Relaxed structures from a DFT study of these cases:
- an O vacancy with added N near the interface of amorphous SiO2 on amorphous InGaZnO4
- an O vacancy near the interface of amorphous SiO2 on amorphous InGaZnO4

They can include metastable forms and reference structures, such as a clean host or a free molecule. Learned potentials proposed many of the starting structures, and made any amorphous part.

A periodic cell (Ga20In20NO149Si35Zn20, charge +1), relaxed in r2SCAN:
245
Lattice="11 0 0 0 11 0 0 0 26.3236" pbc="T T T"
O 6.875 4.541 0.046
Si 9.312 10.09 0.095
O 7.617 9.968 0.173
O 4.702 10.292 0.168
O 9.744 0.563 0.445
O 6.7 1.898 0.405
O 1.558 7.472 0.527
Zn 8.825 2.164 0.611
O 4.617 3.767 0.573
Zn 0.455 5.793 0.571
Ga 6.279 0.16 0.73
O 2.139 2.512 0.73
O 2.034 10.412 0.821
In 5.412 5.809 0.942
O 9.556 6.034 1.014
O 6.659 7.48 1.178
O 10.013 9.055 1.166
In 8.659 7.594 1.922
Ga 0.943 8.767 1.875
Zn 3.025 3.885 1.966
In 1.895 1.022 2.2
O 9.082 3.236 2.196
O 1.095 4.755 2.196
O 6.107 10.83 2.51
Zn 4.647 9.419 2.639
O 4.342 5.425 2.707
O 2.735 8.484 2.821
Ga 10.722 3.639 2.869
O 10.997 7.513 3.092
O 6.062 2.885 3.201
O 0.754 10.277 3.167
O 3.535 10.97 3.294
O 0.498 2.058 3.371
Zn 7.911 2.496 3.5
O 3.196 2.578 3.462
Zn 3.714 7.035 3.728
O 8.217 8.584 3.705
Ga 5.605 4.551 3.809
O 7.068 5.67 3.942
Zn 0.863 5.944 3.871
Zn 7.444 10.326 3.881
In 5.061 1.244 3.999
Ga 2.294 9.863 4.132
O 5.176 8.275 4.209
O 8.607 0.854 4.287
O 10.402 4.57 4.507
In 10.696 0.631 4.689
Zn 6.877 7.456 4.844
In 10.03 8.203 4.811
O 2.466 6.183 4.949
Ga 2.61 2.252 5.187
O 6.191 10.945 5.287
O 1.817 0.602 5.414
In 8.453 4.981 5.397
O 4.833 4.632 5.485
O 7.345 3.192 5.639
O 2.742 9.062 5.696
O 10.666 9.856 5.8
O 8.673 6.992 5.896
Zn 5.063 9.381 5.921
O 4.319 1.944 5.952
O 0.287 7.033 6.146
O 10.179 1.887 6.348
O 1.908 3.604 6.285
Zn 10.914 3.683 6.297
Ga 3.201 4.996 6.274
In 7.974 1.262 6.399
Ga 2.005 7.564 6.487
Ga 5.68 3.514 6.756
O 6.247 7.974 6.846
In 2.062 10.527 7.249
O 9.509 4.793 7.323
O 3.257 6.473 7.4
Ga 10.082 6.644 7.523
O 8.206 10.481 7.46
O 4.314 10.163 7.591
Ga 4.58 0.982 7.692
O 6.195 1.859 7.677
O 6.581 4.928 7.742
Zn 10.077 9.856 7.654
O 4.042 3.961 7.946
Ga 7.564 8.783 7.854
Zn 5.381 6.608 8.005
O 1.699 8.628 8.169
O 2.826 1.286 8.264
O 9.278 8.131 8.317
Zn 10.448 1.696 8.366
O 0.387 0.004 8.474
O 8.56 2.229 8.483
Ga 2.49 3.061 8.528
Ga 8.014 4.048 8.618
O 0.469 6.155 8.808
O 0.658 3.253 8.856
In 2.393 6.992 9.384
Ga 6.91 1.469 9.477
O 4.501 7.584 9.506
O 6.901 9.061 9.568
O 5.13 0.699 9.746
Ga 10.839 4.691 9.69
In 4.833 9.595 9.734
Zn 4.99 4.184 9.893
Zn 1.029 9.665 9.948
O 6.752 3.289 10.007
O 9.009 4.916 9.95
O 3.247 3.062 10.318
O 3.485 5.606 10.61
O 6.305 5.853 10.768
In 8.436 9.603 10.823
O 2.923 10.124 10.754
O 10.397 10.26 10.849
O 7.77 0.698 10.933
In 3.233 1.129 10.99
O 1.472 8.022 11.061
Ga 8.049 5.876 11.271
O 9.903 2.441 11.411
O 0.511 4.997 11.433
Ga 4.823 6.709 11.385
Zn 2.425 4.301 11.547
O 9.082 7.365 11.595
Ga 10.659 0.796 11.844
In 7.903 2.721 11.862
O 1.338 1.533 12.053
O 4.784 8.473 12.068
In 0.16 6.965 12.246
O 5.895 2.656 12.478
Zn 10.748 3.689 12.627
In 2.738 8.894 12.727
O 7.55 9.422 12.718
N 8.08 4.825 12.905
O 3.718 1.237 13.052
O 4.553 5.687 13.141
O 2.14 6.825 13.382
O 9.973 10.928 13.402
Zn 7.958 0.164 13.511
O 2.401 4.16 13.471
Zn 8.483 7.904 13.517
Ga 5.773 9.222 13.535
O 5.986 0.158 13.634
Si 5.221 1.6 13.585
O 9.474 5.181 13.583
O 10.387 8.22 13.754
O 1.363 9.997 13.802
Si 3.087 5.603 13.924
In 1.974 2.045 14.033
O 8.308 1.997 13.976
In 6.036 4.267 14.023
Si 10.828 9.745 14.182
O 10.879 2.745 14.262
O 6.725 7.813 14.451
O 4.103 9.224 14.505
O 5.182 2.547 14.865
Si 9.471 2.431 15.03
Si 9.458 5.255 15.316
O 3.35 5.635 15.509
O 6.192 5.408 15.645
O 8.554 6.543 15.65
O 8.895 3.81 15.719
Si 6.92 6.802 15.729
O 10.281 9.854 15.715
O 2.145 2.109 15.998
O 10.916 5.487 15.974
Si 4.028 9.72 16.073
O 9.782 1.382 16.198
O 5.374 10.585 16.285
O 2.721 10.589 16.419
O 7.874 10.695 16.599
Si 9.484 10.871 16.692
Si 3.53 5.095 17.032
Si 2.47 1.041 17.136
O 4.379 3.747 17.112
O 6.524 7.519 17.105
O 4.09 8.496 17.113
Si 6.476 0.164 17.301
O 6.308 1.771 17.424
Si 0.487 5.426 17.521
O 2.003 4.878 17.566
Si 5.115 7.54 17.919
O 3.788 1.402 18.019
Si 4.959 2.519 17.964
O 4.332 6.136 17.987
O 0.482 6.93 18.15
O 1.252 0.958 18.185
O 9.979 10.659 18.201
O 10.504 4.487 18.412
O 6.335 10.537 18.788
Si 10.927 0.681 19.035
O 10.04 2.019 19.26
O 5.336 3.065 19.446
O 5.586 8.084 19.376
O 2.501 8.066 19.543
Si 1.042 7.35 19.61
Si 10.302 3.538 19.719
Si 5.726 9.611 19.955
O 0.324 0.024 20.442
O 3.103 4.075 20.412
O 0.048 8.389 20.362
O 4.191 9.945 20.369
O 1.215 6.012 20.496
O 0.637 3.496 20.622
Si 4.676 3.846 20.678
O 9.086 4.073 20.67
Si 3.217 8.745 20.844
O 5.297 5.333 20.877
Si 1.723 4.59 21.051
Si 0.515 9.663 21.274
O 6.586 9.768 21.305
O 3.96 7.578 21.703
O 2.05 9.419 21.729
O 4.893 3.001 22.039
Si 4.973 6.377 22.069
Si 8.778 3.937 22.255
O 7.492 3 22.506
O 6.404 6.985 22.467
O 10.697 9.802 22.634
O 1.87 4.742 22.652
Si 6.641 10.359 22.829
O 5.986 0.834 22.925
O 8.83 8.017 22.865
Si 6.054 2.434 23.004
O 10.116 3.409 22.999
O 8.474 5.384 22.982
O 8.224 10.577 23.142
Si 7.796 6.847 23.229
O 4.335 5.525 23.32
Si 9.353 9.462 23.407
Si 2.877 5.04 23.872
O 5.964 9.379 23.902
O 5.757 2.93 24.525
Si 10.531 3.422 24.571
O 2.346 6.323 24.731
O 0.695 2.329 24.831
O 2.92 3.67 24.759
O 7.545 6.88 24.846
O 9.687 9.435 24.983
O 2.832 9.069 25.096
O 2.961 0.901 25.158
O 10.877 4.913 25.173
O 9.096 3.164 25.327
Si 2.209 2.353 25.43
In 8.695 5.259 25.664
Si 2.752 7.551 25.71
In 6.185 8.43 25.659
Si 3.121 10.455 25.928
Si 5.927 3.221 26.102
O 4.307 7.261 26.193

A periodic cell (Ga20In20NO149Si35Zn20, charge +2, net moment 1 μB), relaxed in r2SCAN:
245
Lattice="11 0 0 0 11 0 0 0 26.3236" pbc="T T T"
Si 9.313 10.078 0.134
O 4.754 10.267 0.093
O 7.625 9.951 0.244
O 6.726 1.878 0.353
O 9.767 0.545 0.48
O 4.662 3.725 0.535
O 1.579 7.465 0.516
Zn 8.841 2.148 0.573
Zn 0.459 5.791 0.585
Ga 6.279 0.156 0.737
O 2.181 2.495 0.746
O 2.098 10.403 0.825
In 5.416 5.768 0.882
O 9.549 6.021 1.001
O 6.626 7.457 1.157
O 10.023 9.031 1.187
In 8.612 7.58 1.868
Ga 0.949 8.74 1.872
Zn 3.032 3.87 1.966
In 1.902 0.998 2.206
O 9.079 3.223 2.167
O 1.084 4.725 2.192
O 6.057 10.823 2.516
O 4.328 5.403 2.665
Zn 4.633 9.399 2.696
O 2.762 8.466 2.834
Ga 10.715 3.607 2.858
O 0.028 7.486 3.086
O 6.033 2.861 3.19
O 0.757 10.256 3.151
O 0.492 2.032 3.38
Zn 7.884 2.489 3.44
O 3.514 10.947 3.362
O 3.17 2.563 3.473
Zn 3.706 6.993 3.73
O 8.177 8.58 3.655
Ga 5.579 4.534 3.787
O 7.04 5.651 3.908
Zn 0.851 5.9 3.858
Zn 7.431 10.324 3.855
In 5.034 1.237 4.02
Ga 2.262 9.824 4.154
O 8.581 0.861 4.256
O 5.168 8.241 4.287
O 10.394 4.519 4.509
In 10.662 0.618 4.681
In 9.981 8.163 4.753
O 2.441 6.154 4.939
Zn 6.864 7.437 4.859
Ga 2.557 2.229 5.187
O 6.209 10.941 5.301
In 8.443 4.959 5.351
O 1.746 0.589 5.46
O 4.81 4.628 5.47
O 7.312 3.196 5.624
O 2.663 9.018 5.723
O 10.595 9.826 5.734
O 8.581 6.982 5.818
O 4.26 1.914 5.945
Zn 5.075 9.351 5.982
O 0.182 6.99 6.112
O 1.877 3.581 6.332
Zn 10.866 3.671 6.337
Ga 3.194 5.01 6.296
In 7.88 1.247 6.357
O 10.092 1.865 6.373
Ga 1.895 7.515 6.464
Ga 5.691 3.569 6.754
O 6.266 8.003 6.975
O 9.449 4.799 7.297
In 2.065 10.493 7.278
O 3.034 6.435 7.441
O 8.235 10.547 7.49
Ga 10.049 6.616 7.55
Zn 10.076 9.8 7.577
O 4.272 10.207 7.561
Ga 4.533 1.034 7.675
O 6.165 1.912 7.66
O 6.584 4.93 7.783
O 4.01 3.937 7.903
Ga 7.562 8.889 7.931
O 1.499 8.641 8.156
O 2.745 1.305 8.274
O 9.249 8.123 8.288
Zn 10.313 1.678 8.373
Ga 2.37 3.104 8.403
Zn 5.708 6.678 8.374
O 0.295 0.018 8.463
O 8.483 2.282 8.591
Ga 7.991 4.087 8.684
O 0.537 3.239 8.801
O 0.426 6.154 8.811
In 2.332 7.018 9.388
Ga 6.821 1.576 9.502
O 4.373 7.718 9.464
O 6.896 9.202 9.634
O 5.041 0.79 9.664
Ga 10.857 4.692 9.733
Zn 4.825 4.165 9.795
In 4.804 9.696 9.766
O 9.019 5.024 9.929
Zn 0.819 9.614 9.902
O 6.594 3.37 10.124
O 3.079 3.121 10.25
O 6.375 6.322 10.395
O 2.702 10.126 10.456
O 3.576 5.626 10.566
In 2.99 1.139 10.704
O 10.307 10.427 10.835
O 7.552 0.771 11.015
In 8.342 9.736 11.011
Ga 8.041 6.13 11.088
O 1.365 8.071 11.071
Ga 4.832 6.892 11.278
O 0.642 4.983 11.398
O 9.707 2.547 11.523
Zn 2.512 4.362 11.62
O 9.072 7.518 11.656
Ga 10.56 0.955 11.88
O 4.799 8.739 11.925
O 1.317 1.556 12.075
In 7.631 2.627 12.094
N 7.782 4.773 12.447
In 0.184 6.963 12.39
O 3.805 0.391 12.495
Zn 10.694 3.791 12.649
In 2.753 9.229 12.595
O 5.604 2.52 12.857
O 7.593 9.509 12.943
O 4.602 6.263 13.053
O 9.922 0.028 13.423
Si 4.857 1.163 13.437
O 2.875 4.449 13.528
O 2.114 7.144 13.46
Ga 5.733 9.17 13.54
O 10.228 5.478 13.602
Zn 8.529 7.929 13.625
O 10.451 8.397 13.787
O 5.939 0.075 13.912
Si 3.224 6.053 13.87
O 1.37 10.285 13.869
Zn 7.908 0.149 14
O 8.244 2.04 14.123
In 1.785 1.493 14.166
O 10.9 2.629 14.18
Si 10.821 9.902 14.216
O 6.569 7.695 14.341
In 4.837 3.831 14.431
O 4.032 9.212 14.507
O 3.921 1.891 14.576
O 6.388 5 14.947
Si 9.514 2.526 15.037
Si 9.732 5.44 15.149
O 8.524 6.538 15.259
Si 6.851 6.467 15.367
O 3.567 5.878 15.489
O 9.14 4.009 15.559
O 10.348 10.055 15.766
O 10.955 5.798 16.117
Si 4.019 9.581 16.105
O 1.637 1.762 16.151
O 9.721 1.562 16.309
O 5.366 10.416 16.394
O 7.873 10.805 16.429
O 2.742 10.426 16.595
Si 9.482 0.026 16.725
O 4.367 3.768 16.742
O 6.47 6.911 16.87
Si 3.522 5.189 16.979
O 4.171 8.266 17.013
Si 6.477 0.18 17.233
O 6.159 1.784 17.186
Si 2.323 0.863 17.267
O 2.021 4.897 17.463
Si 0.516 5.517 17.598
Si 4.862 2.564 17.8
Si 5.235 7.357 17.817
O 3.654 1.527 17.945
O 4.349 6.013 18.09
O 0.583 6.975 18.285
O 9.843 10.73 18.253
O 1.299 0.647 18.495
O 10.57 4.522 18.45
O 6.525 10.658 18.76
O 5.869 8.102 19.115
Si 10.845 0.629 19.18
O 5.286 3.248 19.195
O 10.08 2.051 19.272
O 2.615 8.065 19.579
Si 10.349 3.562 19.742
Si 1.167 7.357 19.731
Si 5.921 9.588 19.825
O 4.375 9.912 20.197
O 3.136 4.008 20.423
O 0.19 8.379 20.506
O 0.682 3.483 20.637
Si 4.728 3.885 20.576
O 1.347 6 20.574
O 0.043 10.997 20.641
O 9.146 4.12 20.695
O 5.282 5.391 20.81
Si 3.349 8.83 20.81
Si 1.781 4.544 21.092
O 6.729 9.684 21.211
Si 0.604 9.685 21.389
O 2.211 9.639 21.625
O 4.087 7.683 21.709
O 5.085 2.97 21.855
Si 5.019 6.402 22.05
Si 8.867 3.95 22.284
O 6.481 6.927 22.444
O 7.611 2.981 22.529
O 1.908 4.658 22.69
Si 6.812 10.324 22.724
O 6.127 0.792 22.787
O 10.93 9.653 22.837
Si 6.157 2.391 22.919
O 8.915 7.988 22.86
O 10.216 3.425 23
O 8.406 10.558 22.991
O 8.542 5.373 23.053
Si 7.856 6.85 23.244
O 4.354 5.529 23.272
Si 9.462 9.419 23.424
O 6.166 9.367 23.837
Si 2.917 5.033 23.88
O 5.763 2.85 24.438
Si 10.6 3.42 24.579
O 2.367 6.331 24.698
O 0.757 2.324 24.842
O 2.98 3.681 24.792
O 7.582 6.907 24.853
O 9.637 9.415 25.02
O 2.844 9.07 25.075
O 3.011 0.903 25.156
O 10.927 4.907 25.191
O 9.154 3.147 25.307
Si 2.267 2.353 25.444
In 8.728 5.245 25.625
In 6.197 8.446 25.634
Si 2.766 7.551 25.688
Si 3.157 10.449 25.91
Si 5.948 3.187 26.015
O 4.324 7.251 26.15
O 6.881 4.524 26.245

A periodic cell (Ga20In20NO149Si35Zn20, charge +3), relaxed in r2SCAN:
245
Lattice="11 0 0 0 11 0 0 0 26.3236" pbc="T T T"
Si 9.335 10.081 0.088
O 4.74 10.275 0.138
O 7.642 9.97 0.196
O 9.804 0.542 0.446
O 6.753 1.898 0.41
Zn 8.883 2.142 0.524
O 1.582 7.477 0.503
O 4.666 3.737 0.566
Zn 0.473 5.806 0.552
Ga 6.3 0.163 0.725
O 2.166 2.522 0.729
O 2.066 10.409 0.807
In 5.436 5.792 0.896
O 9.568 6.032 0.993
O 6.659 7.475 1.16
O 10.034 9.038 1.152
Ga 0.94 8.768 1.84
Zn 3.049 3.894 1.947
In 8.65 7.592 1.883
O 9.135 3.238 2.111
In 1.872 1.021 2.169
O 1.113 4.769 2.188
O 6.072 10.864 2.507
Zn 4.616 9.45 2.613
O 4.352 5.437 2.68
Ga 10.745 3.651 2.84
O 2.731 8.496 2.805
O 0.007 7.522 3.079
O 0.73 10.291 3.147
O 6.08 2.905 3.244
Zn 7.912 2.461 3.307
O 3.499 10.996 3.304
O 0.53 2.087 3.397
O 3.209 2.621 3.468
Zn 3.714 7.043 3.694
O 8.204 8.604 3.671
Ga 5.597 4.578 3.807
Zn 0.871 5.957 3.839
Zn 7.421 10.343 3.85
O 7.06 5.698 3.911
In 5.023 1.278 3.994
Ga 2.265 9.861 4.106
O 8.574 0.898 4.239
O 5.156 8.313 4.206
O 10.399 4.568 4.493
In 10.656 0.655 4.667
Zn 6.865 7.487 4.803
In 10.016 8.222 4.768
O 2.459 6.202 4.941
Ga 2.537 2.271 5.148
In 8.459 4.992 5.327
O 6.193 10.999 5.285
O 1.744 0.632 5.431
O 4.831 4.688 5.496
O 2.679 9.09 5.688
O 7.303 3.289 5.754
O 10.568 9.89 5.784
O 4.235 1.953 5.941
O 8.659 6.997 5.868
Zn 5.047 9.422 5.893
O 0.26 7.056 6.124
In 7.889 1.293 6.34
O 10.095 1.9 6.348
O 1.858 3.615 6.316
Zn 10.847 3.688 6.292
Ga 3.175 5.014 6.257
Ga 1.976 7.577 6.463
Ga 5.66 3.582 6.778
O 6.227 8.019 6.836
In 1.984 10.543 7.236
O 9.448 4.834 7.35
O 3.241 6.505 7.393
Ga 10.024 6.691 7.472
O 8.112 10.566 7.533
Ga 4.501 1.021 7.635
Zn 9.986 9.911 7.623
O 4.262 10.195 7.551
O 6.115 1.91 7.665
O 3.966 3.975 7.913
Ga 7.52 8.83 7.868
O 6.438 4.943 7.955
Zn 5.316 6.677 7.953
O 1.665 8.649 8.167
O 2.745 1.304 8.299
O 9.234 8.167 8.298
Zn 10.348 1.711 8.356
Ga 2.379 3.106 8.428
O 0.303 0.022 8.491
O 8.477 2.286 8.511
Ga 7.98 4.09 8.639
O 0.446 6.222 8.791
O 0.561 3.272 8.859
Ga 6.839 1.513 9.408
In 2.392 7.022 9.366
O 4.501 7.608 9.525
Ga 10.813 4.765 9.647
O 6.854 9.028 9.597
O 5.046 0.732 9.693
In 4.794 9.637 9.667
Zn 4.93 4.194 9.792
Zn 0.926 9.636 9.899
O 8.982 4.938 9.985
O 6.66 3.278 10.147
O 3.121 3.126 10.267
O 3.528 5.627 10.596
O 2.821 10.134 10.642
In 3.08 1.151 10.734
O 7.581 0.665 10.876
In 8.333 9.674 10.857
O 10.337 10.219 10.923
O 6.36 5.882 11.066
O 1.493 8.031 11.075
Ga 8.118 5.981 11.239
O 9.662 2.343 11.441
O 0.458 5.024 11.432
Ga 4.819 6.764 11.391
Zn 2.431 4.378 11.541
O 9.089 7.465 11.647
Ga 10.54 0.752 11.902
In 7.664 2.495 11.966
O 1.179 1.68 12.056
O 4.756 8.532 12.067
In 0.159 7.039 12.257
Zn 10.963 3.408 12.357
In 2.727 9.073 12.65
O 3.61 0.908 12.771
O 5.753 2.671 12.801
O 7.515 9.559 12.807
N 8.623 4.906 12.988
O 4.362 5.794 13.194
Si 4.946 1.42 13.534
O 2.344 4.202 13.481
O 1.951 6.929 13.52
Zn 8.53 8.102 13.538
Ga 5.741 9.217 13.547
O 9.91 10.968 13.513
O 9.441 5.56 13.71
O 5.907 0.159 13.805
O 10.417 8.306 13.802
O 1.36 10.157 13.768
Si 2.897 5.704 13.944
Zn 7.897 0.129 13.993
In 1.998 1.962 14.047
O 8.241 2.03 14.05
O 10.835 2.886 14.18
Si 10.861 9.822 14.234
In 5.163 4.105 14.363
O 6.796 7.873 14.499
O 4.063 9.21 14.492
O 4.293 2.27 14.769
O 6.729 5.231 14.805
Si 9.492 2.498 14.995
O 3.382 5.563 15.517
Si 6.96 6.635 15.54
Si 9.525 5.306 15.555
O 8.963 3.852 15.766
O 8.592 6.572 15.845
O 10.405 9.915 15.794
O 1.775 1.926 16.014
O 0.013 5.537 16.055
Si 4.009 9.634 16.079
O 9.82 1.447 16.165
O 5.399 10.411 16.346
O 7.905 10.762 16.373
O 2.75 10.538 16.476
Si 9.527 10.948 16.674
O 4.561 3.819 16.925
O 6.23 6.86 16.924
O 4.053 8.331 17.011
Si 3.474 5.029 17.073
Si 6.522 0.128 17.226
Si 2.36 0.977 17.156
O 6.247 1.732 17.26
O 1.99 4.629 17.552
Si 0.557 5.386 17.607
O 3.691 1.543 17.911
Si 4.957 2.526 17.877
Si 5.021 7.38 17.877
O 4.101 6.068 18.13
O 0.706 6.894 18.161
O 9.842 10.733 18.221
O 1.249 0.785 18.305
O 10.476 4.543 18.455
O 6.556 10.547 18.727
Si 10.858 0.662 19.102
O 5.733 8.076 19.151
O 10.051 2.056 19.253
O 5.351 3.105 19.328
O 2.651 8.101 19.522
Si 1.224 7.341 19.632
Si 10.297 3.561 19.754
Si 5.89 9.57 19.843
O 4.361 9.955 20.223
O 3.131 3.923 20.417
O 0.207 8.358 20.371
O 1.419 5.994 20.485
O 0.147 10.994 20.525
O 0.65 3.518 20.612
Si 4.72 3.822 20.637
O 9.09 4.097 20.701
O 5.247 5.348 20.805
Si 3.351 8.83 20.8
Si 1.793 4.538 21.061
O 6.711 9.668 21.216
Si 0.597 9.653 21.295
O 2.186 9.582 21.619
O 4.087 7.668 21.674
O 5.033 2.972 21.966
Si 5.013 6.386 22.031
Si 8.836 3.927 22.296
O 6.481 6.909 22.401
O 7.588 2.952 22.551
O 1.913 4.693 22.657
O 10.871 9.643 22.713
Si 6.778 10.306 22.735
O 6.094 0.772 22.813
O 8.897 7.968 22.846
Si 6.14 2.368 22.975
O 10.21 3.419 22.977
O 8.37 10.542 23.001
O 8.521 5.352 23.06
Si 7.837 6.831 23.231
O 4.358 5.54 23.273
Si 9.445 9.406 23.386
O 6.123 9.339 23.832
Si 2.917 5.044 23.864
O 5.775 2.821 24.498
Si 10.601 3.428 24.555
O 2.373 6.338 24.693
O 0.757 2.33 24.82
O 2.98 3.689 24.772
O 7.561 6.894 24.84
O 9.677 9.419 24.977
O 2.861 9.078 25.072
O 3.016 0.913 25.161
O 10.931 4.913 25.17
O 9.149 3.162 25.276
Si 2.264 2.364 25.427
In 8.73 5.254 25.626
In 6.208 8.439 25.634
Si 2.776 7.557 25.683
Si 3.152 10.456 25.91
Si 5.961 3.194 26.063
O 4.331 7.259 26.162
O 6.891 4.533 26.279

A periodic cell (Ga20In20NO149Si35Zn20, charge +4, net moment 1 μB), relaxed in r2SCAN:
245
Lattice="11 0 0 0 11 0 0 0 26.3236" pbc="T T T"
Si 9.298 10.075 0.09
O 4.734 10.268 0.137
O 7.618 9.972 0.207
O 6.757 1.902 0.397
O 9.758 0.545 0.484
O 4.677 3.746 0.54
O 1.584 7.476 0.513
Zn 8.87 2.168 0.579
Zn 0.476 5.808 0.561
Ga 6.281 0.173 0.717
O 2.184 2.527 0.719
O 2.065 10.405 0.807
In 5.443 5.789 0.872
O 9.561 6.029 0.972
O 6.654 7.475 1.152
O 10.019 9.047 1.152
Zn 3.071 3.894 1.937
In 8.633 7.581 1.886
Ga 0.968 8.773 1.853
In 1.888 1.025 2.164
O 9.138 3.252 2.16
O 1.117 4.774 2.196
O 6.066 10.872 2.505
Zn 4.609 9.459 2.616
O 4.378 5.448 2.68
O 2.751 8.505 2.832
Ga 10.768 3.66 2.882
O 0.024 7.515 3.078
O 0.742 10.285 3.146
O 6.081 2.931 3.231
O 3.503 10.998 3.313
O 0.512 2.066 3.377
Zn 7.91 2.519 3.392
O 3.192 2.613 3.45
Zn 3.741 7.05 3.698
O 8.225 8.624 3.657
Ga 5.645 4.615 3.803
Zn 7.431 10.351 3.831
O 7.118 5.722 3.897
Zn 0.898 5.962 3.857
In 5.031 1.293 3.971
Ga 2.263 9.885 4.141
O 8.565 0.912 4.239
O 5.186 8.329 4.231
O 10.441 4.569 4.541
In 10.66 0.661 4.679
Zn 6.899 7.503 4.815
In 10.032 8.215 4.77
O 2.489 6.213 4.954
Ga 2.555 2.252 5.146
O 6.213 10.996 5.266
O 1.746 0.617 5.434
In 8.512 5.04 5.362
O 4.907 4.737 5.506
O 7.358 3.328 5.712
O 2.702 9.085 5.713
O 10.58 9.888 5.766
O 4.255 1.93 5.899
O 8.647 7.045 5.868
Zn 5.061 9.425 5.912
Ga 3.231 5.024 6.249
O 0.265 7.035 6.15
In 7.907 1.32 6.349
O 1.898 3.625 6.298
O 10.078 1.919 6.352
Zn 10.865 3.705 6.389
Ga 1.984 7.57 6.482
Ga 5.766 3.668 6.801
O 6.248 8.046 6.866
In 2.034 10.537 7.272
O 9.435 4.895 7.427
O 3.258 6.503 7.418
O 4.325 10.228 7.539
O 8.138 10.59 7.517
Ga 4.555 1.064 7.611
O 6.175 1.975 7.635
Ga 10.085 6.709 7.561
Zn 10.011 9.927 7.605
O 4.019 3.96 7.854
Ga 7.557 8.855 7.899
O 6.485 4.995 8.046
Zn 5.3 6.733 7.971
O 2.776 1.325 8.234
O 1.628 8.636 8.178
Ga 2.393 3.117 8.331
O 9.279 8.199 8.309
Zn 10.332 1.697 8.366
O 0.318 0.043 8.467
O 8.502 2.353 8.59
O 0.567 3.282 8.723
Ga 8.045 4.17 8.788
O 0.493 6.213 8.853
Ga 6.876 1.572 9.424
In 2.389 7.047 9.402
O 4.476 7.707 9.527
O 5.072 0.832 9.621
O 6.917 9.062 9.623
Zn 4.885 4.134 9.723
Ga 10.969 4.708 9.725
In 4.884 9.74 9.728
Zn 0.887 9.65 9.909
O 3.089 3.156 10.185
O 6.66 3.354 10.219
O 9.15 4.887 10.161
O 2.744 10.195 10.421
O 3.702 5.598 10.543
In 3.008 1.197 10.646
O 7.57 0.656 10.887
O 10.353 10.295 10.935
In 8.372 9.638 10.965
O 1.708 8.023 11.278
O 0.718 4.941 11.429
O 6.463 6.456 11.379
Ga 4.571 7.045 11.389
O 9.665 2.45 11.59
Zn 2.622 4.366 11.616
Ga 8.797 5.668 11.794
O 9.285 7.402 11.781
Ga 10.551 0.848 11.925
O 4.865 8.891 11.873
N 6.841 5.443 11.996
O 1.274 1.624 12.106
In 7.603 2.404 12.057
O 3.804 0.504 12.473
In 0.328 7.027 12.476
Zn 10.94 3.572 12.578
In 2.854 9.47 12.557
O 5.663 2.523 12.904
O 7.658 9.476 12.922
O 4.091 6.689 13.122
O 9.838 5.272 13.403
O 9.958 0.039 13.539
Si 4.9 1.17 13.453
O 3.079 4.291 13.488
Ga 5.758 9.187 13.523
Zn 8.61 8.003 13.71
O 5.991 0.063 13.845
O 10.523 8.421 13.883
O 1.415 10.342 13.889
Si 3.02 5.887 14.009
O 1.578 6.507 13.976
Zn 7.955 0.073 14.103
O 8.245 2.005 14.078
In 1.817 1.534 14.219
O 10.918 2.696 14.27
Si 10.89 9.922 14.306
O 6.523 7.744 14.37
O 4.011 9.291 14.447
In 4.88 3.744 14.609
O 3.995 1.816 14.654
O 6.386 5.053 14.716
Si 9.483 2.508 15.035
Si 9.586 5.34 15.073
O 8.482 6.541 15.208
Si 6.797 6.472 15.324
O 3.633 5.666 15.531
O 8.966 3.951 15.555
O 10.448 10.066 15.86
O 10.859 5.644 15.992
Si 4.013 9.557 16.071
O 1.694 1.765 16.198
O 9.696 1.55 16.306
O 5.387 10.36 16.35
O 7.895 10.76 16.366
O 2.748 10.385 16.611
Si 9.495 0.017 16.754
O 4.385 3.683 16.857
O 6.404 6.75 16.853
O 4.179 8.188 16.897
Si 3.482 5.081 17.055
Si 6.494 0.113 17.206
O 6.165 1.715 17.2
Si 2.329 0.811 17.307
O 1.948 4.811 17.412
Si 0.442 5.457 17.498
Si 5.186 7.289 17.788
Si 4.88 2.457 17.889
O 3.666 1.427 18.02
O 4.264 5.982 18.131
O 0.555 6.932 18.149
O 9.771 10.742 18.296
O 10.496 4.511 18.404
O 1.253 0.595 18.485
O 6.566 10.575 18.719
O 5.844 8.052 19.059
Si 10.812 0.624 19.203
O 10.068 2.054 19.28
O 5.315 3.128 19.279
O 2.588 8.07 19.448
Si 1.143 7.348 19.595
Si 10.318 3.576 19.723
Si 5.911 9.534 19.784
O 4.363 9.881 20.112
O 3.135 3.997 20.403
O 0.167 8.375 20.375
O 1.357 6.012 20.468
O 0.66 3.521 20.605
Si 4.719 3.834 20.612
O 9.118 4.127 20.687
Si 3.326 8.793 20.704
O 0.019 10.989 20.658
O 5.31 5.329 20.806
Si 1.776 4.573 21.041
O 6.69 9.645 21.187
Si 0.589 9.636 21.323
O 2.196 9.582 21.546
O 4.071 7.637 21.588
O 5.021 2.952 21.927
Si 5.013 6.386 21.997
Si 8.836 3.936 22.269
O 6.466 6.932 22.403
O 7.583 2.966 22.518
O 1.895 4.716 22.645
Si 6.801 10.299 22.69
O 6.125 0.769 22.78
O 10.934 9.561 22.782
Si 6.14 2.365 22.934
O 8.907 7.95 22.852
O 8.404 10.522 22.931
O 10.188 3.409 22.987
O 8.507 5.345 23.076
O 4.347 5.555 23.248
Si 7.824 6.835 23.222
Si 9.463 9.389 23.373
Si 2.914 5.047 23.841
O 6.164 9.357 23.823
O 5.783 2.814 24.469
Si 10.612 3.409 24.547
O 2.986 3.685 24.746
O 2.366 6.319 24.71
O 0.769 2.324 24.817
O 7.548 6.901 24.835
O 9.64 9.448 24.976
O 2.854 9.071 25.07
O 3.022 0.907 25.158
O 10.918 4.91 25.162
O 9.187 3.147 25.328
Si 2.282 2.364 25.415
In 8.726 5.267 25.579
In 6.196 8.444 25.618
Si 2.774 7.551 25.68
Si 3.147 10.45 25.904
Si 5.968 3.194 26.029
O 4.331 7.26 26.154
O 6.908 4.525 26.259
